Relaxed structures from a DFT study of an adlayer of CH3C on Ir(111)

They can include metastable forms and reference structures, such as a clean host or a free molecule. Learned potentials proposed many of the starting structures, and made any amorphous part.

A slab (C2H3Ir96), relaxed in rev-vdW-DF2 with the first 64 atoms held:
101
Lattice="10.9144 0 0 -5.4572 9.4522 0 0 0 27.5" pbc="T T F"
Ir 1.364 0.788 6
Ir 4.093 0.788 6
Ir 6.822 0.788 6
Ir 9.55 0.788 6
Ir 0 3.151 6
Ir 2.729 3.151 6
Ir 5.457 3.151 6
Ir 8.186 3.151 6
Ir -1.364 5.514 6
Ir 1.364 5.514 6
Ir 4.093 5.514 6
Ir 6.822 5.514 6
Ir -2.729 7.877 6
Ir 0 7.877 6
Ir 2.729 7.877 6
Ir 5.457 7.877 6
Ir 0 0 8.228
Ir 2.729 0 8.228
Ir 5.457 0 8.228
Ir 8.186 0 8.228
Ir -1.364 2.363 8.228
Ir 1.364 2.363 8.228
Ir 4.093 2.363 8.228
Ir 6.822 2.363 8.228
Ir -2.729 4.726 8.228
Ir 0 4.726 8.228
Ir 2.729 4.726 8.228
Ir 5.457 4.726 8.228
Ir -4.093 7.089 8.228
Ir -1.364 7.089 8.228
Ir 1.364 7.089 8.228
Ir 4.093 7.089 8.228
Ir 0 1.575 10.456
Ir 2.729 1.575 10.456
Ir 5.457 1.575 10.456
Ir 8.186 1.575 10.456
Ir -1.364 3.938 10.456
Ir 1.364 3.938 10.456
Ir 4.093 3.938 10.456
Ir 6.822 3.938 10.456
Ir -2.729 6.301 10.456
Ir 0 6.301 10.456
Ir 2.729 6.301 10.456
Ir 5.457 6.301 10.456
Ir -4.093 8.665 10.456
Ir -1.364 8.665 10.456
Ir 1.364 8.665 10.456
Ir 4.093 8.665 10.456
Ir 1.364 0.788 12.684
Ir 4.093 0.788 12.684
Ir 6.822 0.788 12.684
Ir 9.55 0.788 12.684
Ir 0 3.151 12.684
Ir 2.729 3.151 12.684
Ir 5.457 3.151 12.684
Ir 8.186 3.151 12.684
Ir -1.364 5.514 12.684
Ir 1.364 5.514 12.684
Ir 4.093 5.514 12.684
Ir 6.822 5.514 12.684
Ir -2.729 7.877 12.684
Ir 0 7.877 12.684
Ir 2.729 7.877 12.684
Ir 5.457 7.877 12.684
Ir 0.008 -0.001 14.897
Ir 2.746 0.005 14.909
Ir 5.455 0.005 14.9
Ir -1.361 2.358 14.907
Ir 1.376 2.368 14.9
Ir 4.095 2.362 14.885
Ir 6.816 2.362 14.9
Ir -2.727 4.723 14.896
Ir 0.003 4.724 14.899
Ir 2.73 4.714 14.9
Ir 5.462 4.708 14.909
Ir -4.092 7.089 14.902
Ir -1.361 7.09 14.896
Ir 1.37 7.089 14.907
Ir 4.098 7.082 14.897
Ir 2.733 9.45 14.897
Ir 0.018 1.561 17.083
Ir 8.197 1.565 17.087
Ir -1.354 3.932 17.084
Ir 6.871 3.948 17.081
Ir 1.337 3.954 17.08
Ir -2.719 6.296 17.082
Ir 0.01 6.295 17.084
Ir 2.75 6.292 17.083
Ir 5.466 6.293 17.085
Ir -1.348 8.617 17.081
Ir -4.082 8.661 17.085
Ir 1.379 8.66 17.087
Ir 4.108 8.656 17.08
Ir 2.701 1.55 17.165
Ir 5.518 1.54 17.166
Ir 4.101 3.975 17.165
C 4.117 2.349 18.384
C 4.113 2.351 19.876
H 4.115 1.319 20.262
H 3.214 2.864 20.252
H 5.003 2.874 20.262

A slab (C2H3Ir96), relaxed in rev-vdW-DF2 with the first 64 atoms held:
101
Lattice="10.9144 0 0 -5.4572 9.4522 0 0 0 27.5" pbc="T T F"
Ir 1.364 0.788 6
Ir 4.093 0.788 6
Ir 6.822 0.788 6
Ir 9.55 0.788 6
Ir 0 3.151 6
Ir 2.729 3.151 6
Ir 5.457 3.151 6
Ir 8.186 3.151 6
Ir -1.364 5.514 6
Ir 1.364 5.514 6
Ir 4.093 5.514 6
Ir 6.822 5.514 6
Ir -2.729 7.877 6
Ir 0 7.877 6
Ir 2.729 7.877 6
Ir 5.457 7.877 6
Ir 0 0 8.228
Ir 2.729 0 8.228
Ir 5.457 0 8.228
Ir 8.186 0 8.228
Ir -1.364 2.363 8.228
Ir 1.364 2.363 8.228
Ir 4.093 2.363 8.228
Ir 6.822 2.363 8.228
Ir -2.729 4.726 8.228
Ir 0 4.726 8.228
Ir 2.729 4.726 8.228
Ir 5.457 4.726 8.228
Ir -4.093 7.089 8.228
Ir -1.364 7.089 8.228
Ir 1.364 7.089 8.228
Ir 4.093 7.089 8.228
Ir 0 1.575 10.456
Ir 2.729 1.575 10.456
Ir 5.457 1.575 10.456
Ir 8.186 1.575 10.456
Ir -1.364 3.938 10.456
Ir 1.364 3.938 10.456
Ir 4.093 3.938 10.456
Ir 6.822 3.938 10.456
Ir -2.729 6.301 10.456
Ir 0 6.301 10.456
Ir 2.729 6.301 10.456
Ir 5.457 6.301 10.456
Ir -4.093 8.665 10.456
Ir -1.364 8.665 10.456
Ir 1.364 8.665 10.456
Ir 4.093 8.665 10.456
Ir 1.364 0.788 12.684
Ir 4.093 0.788 12.684
Ir 6.822 0.788 12.684
Ir 9.55 0.788 12.684
Ir 0 3.151 12.684
Ir 2.729 3.151 12.684
Ir 5.457 3.151 12.684
Ir 8.186 3.151 12.684
Ir -1.364 5.514 12.684
Ir 1.364 5.514 12.684
Ir 4.093 5.514 12.684
Ir 6.822 5.514 12.684
Ir -2.729 7.877 12.684
Ir 0 7.877 12.684
Ir 2.729 7.877 12.684
Ir 5.457 7.877 12.684
Ir 5.468 0.001 14.904
Ir 10.912 -0.001 14.903
Ir 1.364 2.365 14.903
Ir 4.102 2.365 14.903
Ir 6.835 2.366 14.91
Ir 9.548 2.364 14.91
Ir 0.007 4.725 14.881
Ir 2.731 4.725 14.906
Ir 5.452 4.729 14.88
Ir 8.19 4.713 14.91
Ir -1.36 7.079 14.904
Ir 1.369 7.087 14.906
Ir 4.095 7.088 14.906
Ir 6.825 7.08 14.903
Ir 2.733 9.447 14.881
Ir -2.725 9.45 14.893
Ir 0.053 1.545 17.091
Ir 2.742 1.57 17.08
Ir 5.429 1.551 17.086
Ir 1.361 3.935 17.078
Ir 4.118 3.934 17.078
Ir -2.722 6.338 17.086
Ir 0.006 6.28 17.079
Ir 2.737 6.296 17.085
Ir 5.474 6.282 17.078
Ir -4.082 8.656 17.08
Ir -1.345 8.653 17.083
Ir 1.386 8.67 17.079
Ir 4.094 8.669 17.078
Ir 8.203 1.557 17.19
Ir -1.34 3.932 17.19
Ir 6.819 3.94 17.195
C 8.191 3.148 18.46
C 8.186 3.15 19.949
H 7.285 2.644 20.33
H 9.074 2.626 20.338
H 8.194 4.184 20.331

A slab (C6H9Ir96), relaxed in rev-vdW-DF2 with the first 64 atoms held:
111
Lattice="10.9144 0 0 -5.4572 9.4522 0 0 0 27.5" pbc="T T F"
Ir 1.364 0.788 6
Ir 4.093 0.788 6
Ir 6.822 0.788 6
Ir 9.55 0.788 6
Ir 0 3.151 6
Ir 2.729 3.151 6
Ir 5.457 3.151 6
Ir 8.186 3.151 6
Ir -1.364 5.514 6
Ir 1.364 5.514 6
Ir 4.093 5.514 6
Ir 6.822 5.514 6
Ir -2.729 7.877 6
Ir 0 7.877 6
Ir 2.729 7.877 6
Ir 5.457 7.877 6
Ir 0 0 8.228
Ir 2.729 0 8.228
Ir 5.457 0 8.228
Ir 8.186 0 8.228
Ir -1.364 2.363 8.228
Ir 1.364 2.363 8.228
Ir 4.093 2.363 8.228
Ir 6.822 2.363 8.228
Ir -2.729 4.726 8.228
Ir 0 4.726 8.228
Ir 2.729 4.726 8.228
Ir 5.457 4.726 8.228
Ir -4.093 7.089 8.228
Ir -1.364 7.089 8.228
Ir 1.364 7.089 8.228
Ir 4.093 7.089 8.228
Ir 0 1.575 10.456
Ir 2.729 1.575 10.456
Ir 5.457 1.575 10.456
Ir 8.186 1.575 10.456
Ir -1.364 3.938 10.456
Ir 1.364 3.938 10.456
Ir 4.093 3.938 10.456
Ir 6.822 3.938 10.456
Ir -2.729 6.301 10.456
Ir 0 6.301 10.456
Ir 2.729 6.301 10.456
Ir 5.457 6.301 10.456
Ir -4.093 8.665 10.456
Ir -1.364 8.665 10.456
Ir 1.364 8.665 10.456
Ir 4.093 8.665 10.456
Ir 1.364 0.788 12.684
Ir 4.093 0.788 12.684
Ir 6.822 0.788 12.684
Ir 9.55 0.788 12.684
Ir 0 3.151 12.684
Ir 2.729 3.151 12.684
Ir 5.457 3.151 12.684
Ir 8.186 3.151 12.684
Ir -1.364 5.514 12.684
Ir 1.364 5.514 12.684
Ir 4.093 5.514 12.684
Ir 6.822 5.514 12.684
Ir -2.729 7.877 12.684
Ir 0 7.877 12.684
Ir 2.729 7.877 12.684
Ir 5.457 7.877 12.684
Ir 0.011 0.003 14.888
Ir 2.73 0.002 14.893
Ir 8.187 -0.001 14.913
Ir -1.349 2.369 14.896
Ir 1.363 2.358 14.9
Ir 4.111 2.353 14.909
Ir 6.821 2.369 14.888
Ir -2.727 4.734 14.899
Ir 0.002 4.725 14.894
Ir 2.732 4.731 14.9
Ir 5.456 4.724 14.893
Ir -4.076 7.079 14.912
Ir -1.371 7.084 14.899
Ir 1.367 7.073 14.896
Ir 4.096 7.078 14.889
Ir -0.005 9.45 14.888
Ir 5.51 1.545 17.067
Ir -0.021 1.551 17.069
Ir 8.201 1.579 17.089
Ir -2.717 6.295 17.065
Ir 2.739 6.332 17.069
Ir 1.368 8.649 17.089
Ir 4.115 8.651 17.085
Ir 2.742 1.608 17.167
Ir -1.386 3.908 17.168
Ir 1.417 3.908 17.169
Ir 4.071 3.911 17.166
Ir 6.873 3.9 17.173
Ir 0.015 6.335 17.169
Ir 5.459 6.34 17.171
Ir -4.125 8.643 17.17
Ir -1.305 8.639 17.173
C 0.02 4.714 18.398
C 5.477 4.717 18.393
C -2.711 9.439 18.393
C 0.015 4.714 19.891
C 5.481 4.721 19.887
C -2.714 9.431 19.886
H 1.848 0.496 20.27
H 3.64 0.489 20.274
H 0.015 3.68 20.273
H 5.482 3.687 20.271
H -0.883 5.229 20.27
H 0.907 5.234 20.277
H 4.588 5.24 20.27
H 6.378 5.238 20.266
H -2.719 8.395 20.264

A slab (C6H9Ir96), relaxed in rev-vdW-DF2 with the first 64 atoms held:
111
Lattice="10.9144 0 0 -5.4572 9.4522 0 0 0 27.5" pbc="T T F"
Ir 1.364 0.788 6
Ir 4.093 0.788 6
Ir 6.822 0.788 6
Ir 9.55 0.788 6
Ir 0 3.151 6
Ir 2.729 3.151 6
Ir 5.457 3.151 6
Ir 8.186 3.151 6
Ir -1.364 5.514 6
Ir 1.364 5.514 6
Ir 4.093 5.514 6
Ir 6.822 5.514 6
Ir -2.729 7.877 6
Ir 0 7.877 6
Ir 2.729 7.877 6
Ir 5.457 7.877 6
Ir 0 0 8.228
Ir 2.729 0 8.228
Ir 5.457 0 8.228
Ir 8.186 0 8.228
Ir -1.364 2.363 8.228
Ir 1.364 2.363 8.228
Ir 4.093 2.363 8.228
Ir 6.822 2.363 8.228
Ir -2.729 4.726 8.228
Ir 0 4.726 8.228
Ir 2.729 4.726 8.228
Ir 5.457 4.726 8.228
Ir -4.093 7.089 8.228
Ir -1.364 7.089 8.228
Ir 1.364 7.089 8.228
Ir 4.093 7.089 8.228
Ir 0 1.575 10.456
Ir 2.729 1.575 10.456
Ir 5.457 1.575 10.456
Ir 8.186 1.575 10.456
Ir -1.364 3.938 10.456
Ir 1.364 3.938 10.456
Ir 4.093 3.938 10.456
Ir 6.822 3.938 10.456
Ir -2.729 6.301 10.456
Ir 0 6.301 10.456
Ir 2.729 6.301 10.456
Ir 5.457 6.301 10.456
Ir -4.093 8.665 10.456
Ir -1.364 8.665 10.456
Ir 1.364 8.665 10.456
Ir 4.093 8.665 10.456
Ir 1.364 0.788 12.684
Ir 4.093 0.788 12.684
Ir 6.822 0.788 12.684
Ir 9.55 0.788 12.684
Ir 0 3.151 12.684
Ir 2.729 3.151 12.684
Ir 5.457 3.151 12.684
Ir 8.186 3.151 12.684
Ir -1.364 5.514 12.684
Ir 1.364 5.514 12.684
Ir 4.093 5.514 12.684
Ir 6.822 5.514 12.684
Ir -2.729 7.877 12.684
Ir 0 7.877 12.684
Ir 2.729 7.877 12.684
Ir 5.457 7.877 12.684
Ir 5.452 0.006 14.896
Ir 1.372 2.372 14.897
Ir 4.099 2.368 14.877
Ir 6.83 2.371 14.907
Ir 9.545 2.36 14.901
Ir 0 4.729 14.891
Ir 2.743 4.719 14.91
Ir 5.464 4.723 14.901
Ir 8.183 4.723 14.875
Ir -1.36 7.072 14.902
Ir 1.375 7.095 14.896
Ir 4.098 7.081 14.878
Ir 6.812 7.08 14.9
Ir -5.447 9.438 14.908
Ir -2.713 9.45 14.895
Ir 2.728 9.443 14.889
Ir 8.204 1.526 17.081
Ir 0.011 1.565 17.091
Ir 4.107 3.926 17.148
Ir 1.335 3.955 17.083
Ir 0.05 6.309 17.08
Ir 5.467 6.291 17.15
Ir -1.357 8.615 17.08
Ir -4.042 8.681 17.08
Ir 1.336 8.683 17.082
Ir 2.697 1.548 17.167
Ir 5.512 1.547 17.169
Ir -1.307 3.909 17.166
Ir 6.836 3.938 17.151
Ir -2.724 6.338 17.172
Ir 2.704 6.278 17.166
Ir 4.097 8.701 17.167
C 4.104 2.331 18.395
C -2.685 4.721 18.399
C 4.096 7.091 18.399
C 4.106 2.338 19.888
C -2.69 4.714 19.892
C 4.109 7.085 19.891
H 4.104 1.306 20.277
H 3.212 2.858 20.269
H 5.005 2.852 20.266
H 8.225 3.678 20.268
H -1.797 5.229 20.281
H 7.328 5.23 20.274
H 4.108 6.048 20.268
H 3.22 7.601 20.286
H 5.01 7.598 20.267

A slab (C6H9Ir96), relaxed in rev-vdW-DF2 with the first 64 atoms held:
111
Lattice="10.9144 0 0 -5.4572 9.4522 0 0 0 27.5" pbc="T T F"
Ir 1.364 0.788 6
Ir 4.093 0.788 6
Ir 6.822 0.788 6
Ir 9.55 0.788 6
Ir 0 3.151 6
Ir 2.729 3.151 6
Ir 5.457 3.151 6
Ir 8.186 3.151 6
Ir -1.364 5.514 6
Ir 1.364 5.514 6
Ir 4.093 5.514 6
Ir 6.822 5.514 6
Ir -2.729 7.877 6
Ir 0 7.877 6
Ir 2.729 7.877 6
Ir 5.457 7.877 6
Ir 0 0 8.228
Ir 2.729 0 8.228
Ir 5.457 0 8.228
Ir 8.186 0 8.228
Ir -1.364 2.363 8.228
Ir 1.364 2.363 8.228
Ir 4.093 2.363 8.228
Ir 6.822 2.363 8.228
Ir -2.729 4.726 8.228
Ir 0 4.726 8.228
Ir 2.729 4.726 8.228
Ir 5.457 4.726 8.228
Ir -4.093 7.089 8.228
Ir -1.364 7.089 8.228
Ir 1.364 7.089 8.228
Ir 4.093 7.089 8.228
Ir 0 1.575 10.456
Ir 2.729 1.575 10.456
Ir 5.457 1.575 10.456
Ir 8.186 1.575 10.456
Ir -1.364 3.938 10.456
Ir 1.364 3.938 10.456
Ir 4.093 3.938 10.456
Ir 6.822 3.938 10.456
Ir -2.729 6.301 10.456
Ir 0 6.301 10.456
Ir 2.729 6.301 10.456
Ir 5.457 6.301 10.456
Ir -4.093 8.665 10.456
Ir -1.364 8.665 10.456
Ir 1.364 8.665 10.456
Ir 4.093 8.665 10.456
Ir 1.364 0.788 12.684
Ir 4.093 0.788 12.684
Ir 6.822 0.788 12.684
Ir 9.55 0.788 12.684
Ir 0 3.151 12.684
Ir 2.729 3.151 12.684
Ir 5.457 3.151 12.684
Ir 8.186 3.151 12.684
Ir -1.364 5.514 12.684
Ir 1.364 5.514 12.684
Ir 4.093 5.514 12.684
Ir 6.822 5.514 12.684
Ir -2.729 7.877 12.684
Ir 0 7.877 12.684
Ir 2.729 7.877 12.684
Ir 5.457 7.877 12.684
Ir 2.729 0 14.886
Ir -1.364 2.363 14.893
Ir 1.37 2.356 14.889
Ir 4.113 2.353 14.92
Ir 6.816 2.363 14.889
Ir -2.731 4.731 14.889
Ir 0.017 4.732 14.915
Ir 2.733 4.732 14.892
Ir 5.455 4.727 14.88
Ir -4.074 7.077 14.919
Ir -1.361 7.101 14.892
Ir 1.368 7.087 14.876
Ir 4.089 7.082 14.892
Ir -0.008 9.443 14.892
Ir 2.732 9.435 14.915
Ir -5.449 9.451 14.889
Ir 5.511 1.548 17.072
Ir -0.03 1.593 17.075
Ir 8.195 1.571 17.088
Ir -1.356 3.932 17.088
Ir 1.389 3.888 17.08
Ir -2.679 6.269 17.071
Ir 2.742 6.293 17.149
Ir 4.149 8.669 17.081
Ir 2.729 1.614 17.172
Ir 4.065 3.921 17.17
Ir 6.88 3.905 17.165
Ir -0.028 6.284 17.172
Ir 5.458 6.334 17.169
Ir -4.127 8.645 17.171
Ir -1.351 8.657 17.155
Ir 1.365 8.697 17.172
C 5.487 4.709 18.39
C 1.378 7.082 18.405
C -2.728 9.451 18.4
C 5.493 4.707 19.883
C 1.387 7.076 19.896
C -2.717 9.442 19.892
H 1.85 0.508 20.285
H 3.641 0.501 20.272
H 5.5 3.674 20.265
H 4.597 5.22 20.268
H 6.388 5.228 20.263
H 1.388 6.04 20.275
H 0.493 7.59 20.285
H 2.283 7.594 20.276
H -2.72 8.406 20.268

A slab (C6H9Ir96), relaxed in rev-vdW-DF2 with the first 64 atoms held:
111
Lattice="10.9144 0 0 -5.4572 9.4522 0 0 0 27.5" pbc="T T F"
Ir 1.364 0.788 6
Ir 4.093 0.788 6
Ir 6.822 0.788 6
Ir 9.55 0.788 6
Ir 0 3.151 6
Ir 2.729 3.151 6
Ir 5.457 3.151 6
Ir 8.186 3.151 6
Ir -1.364 5.514 6
Ir 1.364 5.514 6
Ir 4.093 5.514 6
Ir 6.822 5.514 6
Ir -2.729 7.877 6
Ir 0 7.877 6
Ir 2.729 7.877 6
Ir 5.457 7.877 6
Ir 0 0 8.228
Ir 2.729 0 8.228
Ir 5.457 0 8.228
Ir 8.186 0 8.228
Ir -1.364 2.363 8.228
Ir 1.364 2.363 8.228
Ir 4.093 2.363 8.228
Ir 6.822 2.363 8.228
Ir -2.729 4.726 8.228
Ir 0 4.726 8.228
Ir 2.729 4.726 8.228
Ir 5.457 4.726 8.228
Ir -4.093 7.089 8.228
Ir -1.364 7.089 8.228
Ir 1.364 7.089 8.228
Ir 4.093 7.089 8.228
Ir 0 1.575 10.456
Ir 2.729 1.575 10.456
Ir 5.457 1.575 10.456
Ir 8.186 1.575 10.456
Ir -1.364 3.938 10.456
Ir 1.364 3.938 10.456
Ir 4.093 3.938 10.456
Ir 6.822 3.938 10.456
Ir -2.729 6.301 10.456
Ir 0 6.301 10.456
Ir 2.729 6.301 10.456
Ir 5.457 6.301 10.456
Ir -4.093 8.665 10.456
Ir -1.364 8.665 10.456
Ir 1.364 8.665 10.456
Ir 4.093 8.665 10.456
Ir 1.364 0.788 12.684
Ir 4.093 0.788 12.684
Ir 6.822 0.788 12.684
Ir 9.55 0.788 12.684
Ir 0 3.151 12.684
Ir 2.729 3.151 12.684
Ir 5.457 3.151 12.684
Ir 8.186 3.151 12.684
Ir -1.364 5.514 12.684
Ir 1.364 5.514 12.684
Ir 4.093 5.514 12.684
Ir 6.822 5.514 12.684
Ir -2.729 7.877 12.684
Ir 0 7.877 12.684
Ir 2.729 7.877 12.684
Ir 5.457 7.877 12.684
Ir -1.368 2.37 14.915
Ir 1.364 2.364 14.889
Ir 4.102 2.372 14.907
Ir 6.834 2.367 14.903
Ir -2.728 4.724 14.903
Ir 0.02 4.73 14.881
Ir 2.729 4.735 14.898
Ir 5.465 4.737 14.877
Ir -1.359 7.093 14.904
Ir 1.365 7.086 14.894
Ir 4.094 7.097 14.909
Ir 6.823 7.079 14.889
Ir -2.726 9.436 14.894
Ir 0.008 9.443 14.897
Ir 2.735 9.434 14.882
Ir 5.451 9.441 14.89
Ir 0.058 1.549 17.089
Ir 2.738 1.571 17.08
Ir 5.431 1.555 17.086
Ir 1.364 3.897 17.066
Ir 4.122 3.947 17.081
Ir -1.355 8.692 17.069
Ir 4.091 8.71 17.064
Ir 8.206 1.553 17.191
Ir -1.339 3.935 17.189
Ir 6.817 3.894 17.196
Ir -2.686 6.3 17.17
Ir -0.032 6.262 17.158
Ir 2.779 6.265 17.164
Ir 5.44 6.269 17.157
Ir -4.091 8.707 17.164
Ir 1.373 8.717 17.161
C -4.085 7.095 18.393
C 1.379 7.083 18.374
C 8.197 3.139 18.462
C -4.097 7.112 19.886
C 1.372 7.091 19.868
C 8.212 3.131 19.952
H 0.475 7.611 20.242
H 9.088 2.577 20.325
H 7.299 2.653 20.344
H 8.265 4.161 20.341
H 1.371 6.06 20.256
H 6.77 6.083 20.28
H -3.187 7.599 20.273
H 2.264 7.612 20.252
H 5.939 7.666 20.255

A slab (C8H12Ir96), relaxed in rev-vdW-DF2 with the first 64 atoms held:
116
Lattice="10.9144 0 0 -5.4572 9.4522 0 0 0 27.5" pbc="T T F"
Ir 1.364 0.788 6
Ir 4.093 0.788 6
Ir 6.822 0.788 6
Ir 9.55 0.788 6
Ir 0 3.151 6
Ir 2.729 3.151 6
Ir 5.457 3.151 6
Ir 8.186 3.151 6
Ir -1.364 5.514 6
Ir 1.364 5.514 6
Ir 4.093 5.514 6
Ir 6.822 5.514 6
Ir -2.729 7.877 6
Ir 0 7.877 6
Ir 2.729 7.877 6
Ir 5.457 7.877 6
Ir 0 0 8.228
Ir 2.729 0 8.228
Ir 5.457 0 8.228
Ir 8.186 0 8.228
Ir -1.364 2.363 8.228
Ir 1.364 2.363 8.228
Ir 4.093 2.363 8.228
Ir 6.822 2.363 8.228
Ir -2.729 4.726 8.228
Ir 0 4.726 8.228
Ir 2.729 4.726 8.228
Ir 5.457 4.726 8.228
Ir -4.093 7.089 8.228
Ir -1.364 7.089 8.228
Ir 1.364 7.089 8.228
Ir 4.093 7.089 8.228
Ir 0 1.575 10.456
Ir 2.729 1.575 10.456
Ir 5.457 1.575 10.456
Ir 8.186 1.575 10.456
Ir -1.364 3.938 10.456
Ir 1.364 3.938 10.456
Ir 4.093 3.938 10.456
Ir 6.822 3.938 10.456
Ir -2.729 6.301 10.456
Ir 0 6.301 10.456
Ir 2.729 6.301 10.456
Ir 5.457 6.301 10.456
Ir -4.093 8.665 10.456
Ir -1.364 8.665 10.456
Ir 1.364 8.665 10.456
Ir 4.093 8.665 10.456
Ir 1.364 0.788 12.684
Ir 4.093 0.788 12.684
Ir 6.822 0.788 12.684
Ir 9.55 0.788 12.684
Ir 0 3.151 12.684
Ir 2.729 3.151 12.684
Ir 5.457 3.151 12.684
Ir 8.186 3.151 12.684
Ir -1.364 5.514 12.684
Ir 1.364 5.514 12.684
Ir 4.093 5.514 12.684
Ir 6.822 5.514 12.684
Ir -2.729 7.877 12.684
Ir 0 7.877 12.684
Ir 2.729 7.877 12.684
Ir 5.457 7.877 12.684
Ir 0.002 0.006 14.893
Ir 2.729 0 14.896
Ir 5.46 0.006 14.893
Ir 8.186 0 14.896
Ir -1.349 2.354 14.904
Ir 1.361 2.358 14.893
Ir 4.109 2.354 14.904
Ir 6.818 2.358 14.893
Ir -2.726 4.732 14.893
Ir 0 4.726 14.896
Ir 2.731 4.732 14.893
Ir 5.457 4.726 14.896
Ir -4.077 7.08 14.904
Ir -1.368 7.084 14.893
Ir 1.38 7.08 14.904
Ir 4.089 7.084 14.893
Ir 0.014 1.567 17.058
Ir 5.471 1.567 17.058
Ir -2.715 6.293 17.058
Ir 2.743 6.293 17.058
Ir 2.74 1.609 17.172
Ir 8.198 1.609 17.172
Ir -1.387 3.911 17.171
Ir 1.414 3.91 17.173
Ir 4.07 3.911 17.171
Ir 6.871 3.91 17.173
Ir 0.012 6.335 17.172
Ir 5.469 6.335 17.172
Ir -4.116 8.637 17.171
Ir -1.315 8.636 17.173
Ir 1.341 8.637 17.171
Ir 4.143 8.636 17.173
C 0.016 4.717 18.402
C 5.474 4.716 18.402
C -2.712 9.443 18.402
C 2.745 9.443 18.402
C 0.02 4.715 19.895
C 5.475 4.716 19.895
C -2.711 9.441 19.895
C 2.749 9.44 19.895
H 1.852 0.505 20.28
H 3.642 0.505 20.28
H 7.311 0.503 20.281
H 9.101 0.505 20.279
H 0.021 3.68 20.277
H 5.477 3.681 20.278
H -0.875 5.23 20.281
H 0.915 5.231 20.279
H 4.581 5.232 20.28
H 6.371 5.231 20.279
H -2.71 8.406 20.277
H 2.75 8.406 20.277

A slab (C8H12Ir96), relaxed in rev-vdW-DF2 with the first 64 atoms held:
116
Lattice="10.9144 0 0 -5.4572 9.4522 0 0 0 27.5" pbc="T T F"
Ir 1.364 0.788 6
Ir 4.093 0.788 6
Ir 6.822 0.788 6
Ir 9.55 0.788 6
Ir 0 3.151 6
Ir 2.729 3.151 6
Ir 5.457 3.151 6
Ir 8.186 3.151 6
Ir -1.364 5.514 6
Ir 1.364 5.514 6
Ir 4.093 5.514 6
Ir 6.822 5.514 6
Ir -2.729 7.877 6
Ir 0 7.877 6
Ir 2.729 7.877 6
Ir 5.457 7.877 6
Ir 0 0 8.228
Ir 2.729 0 8.228
Ir 5.457 0 8.228
Ir 8.186 0 8.228
Ir -1.364 2.363 8.228
Ir 1.364 2.363 8.228
Ir 4.093 2.363 8.228
Ir 6.822 2.363 8.228
Ir -2.729 4.726 8.228
Ir 0 4.726 8.228
Ir 2.729 4.726 8.228
Ir 5.457 4.726 8.228
Ir -4.093 7.089 8.228
Ir -1.364 7.089 8.228
Ir 1.364 7.089 8.228
Ir 4.093 7.089 8.228
Ir 0 1.575 10.456
Ir 2.729 1.575 10.456
Ir 5.457 1.575 10.456
Ir 8.186 1.575 10.456
Ir -1.364 3.938 10.456
Ir 1.364 3.938 10.456
Ir 4.093 3.938 10.456
Ir 6.822 3.938 10.456
Ir -2.729 6.301 10.456
Ir 0 6.301 10.456
Ir 2.729 6.301 10.456
Ir 5.457 6.301 10.456
Ir -4.093 8.665 10.456
Ir -1.364 8.665 10.456
Ir 1.364 8.665 10.456
Ir 4.093 8.665 10.456
Ir 1.364 0.788 12.684
Ir 4.093 0.788 12.684
Ir 6.822 0.788 12.684
Ir 9.55 0.788 12.684
Ir 0 3.151 12.684
Ir 2.729 3.151 12.684
Ir 5.457 3.151 12.684
Ir 8.186 3.151 12.684
Ir -1.364 5.514 12.684
Ir 1.364 5.514 12.684
Ir 4.093 5.514 12.684
Ir 6.822 5.514 12.684
Ir -2.729 7.877 12.684
Ir 0 7.877 12.684
Ir 2.729 7.877 12.684
Ir 5.457 7.877 12.684
Ir 8.197 -0.001 14.895
Ir 1.381 2.344 14.888
Ir -1.359 2.358 14.889
Ir 4.104 2.361 14.891
Ir 6.814 2.371 14.889
Ir -2.717 4.738 14.9
Ir 0.009 4.729 14.912
Ir 2.733 4.736 14.907
Ir 5.458 4.733 14.877
Ir -4.089 7.087 14.907
Ir -1.37 7.089 14.872
Ir 1.368 7.079 14.906
Ir 4.113 7.078 14.892
Ir -5.454 9.445 14.882
Ir -2.738 9.445 14.905
Ir 0.004 9.432 14.899
Ir 5.457 1.526 17.077
Ir 2.767 1.615 17.074
Ir 8.154 1.597 17.077
Ir -1.384 3.88 17.081
Ir -2.708 6.313 17.146
Ir 5.461 6.297 17.141
Ir -4.091 8.662 17.145
Ir 1.407 8.717 17.08
Ir 0.007 1.634 17.158
Ir 1.375 3.928 17.19
Ir 4.102 3.897 17.176
Ir 6.882 3.919 17.165
Ir 2.698 6.325 17.183
Ir 4.052 8.632 17.161
Ir -1.368 8.7 17.171
Ir 0.014 6.298 17.274
C 10.905 0.014 18.381
C 5.489 4.708 18.4
C 1.413 5.477 18.505
C -1.411 7.138 18.462
C -0.005 0.013 19.875
C 5.523 4.725 19.892
C -1.53 7.197 19.947
C 1.493 5.41 19.991
H 6.456 5.196 20.245
H -2.453 7.728 20.233
H 0.892 0.53 20.253
H 10.017 0.529 20.263
H 5.476 3.699 20.292
H 2.381 4.835 20.3
H 4.671 5.301 20.29
H 5.452 8.429 20.254
H 0.603 4.906 20.403
H -1.563 6.18 20.372
H 1.56 6.421 20.425
H -0.672 7.734 20.384
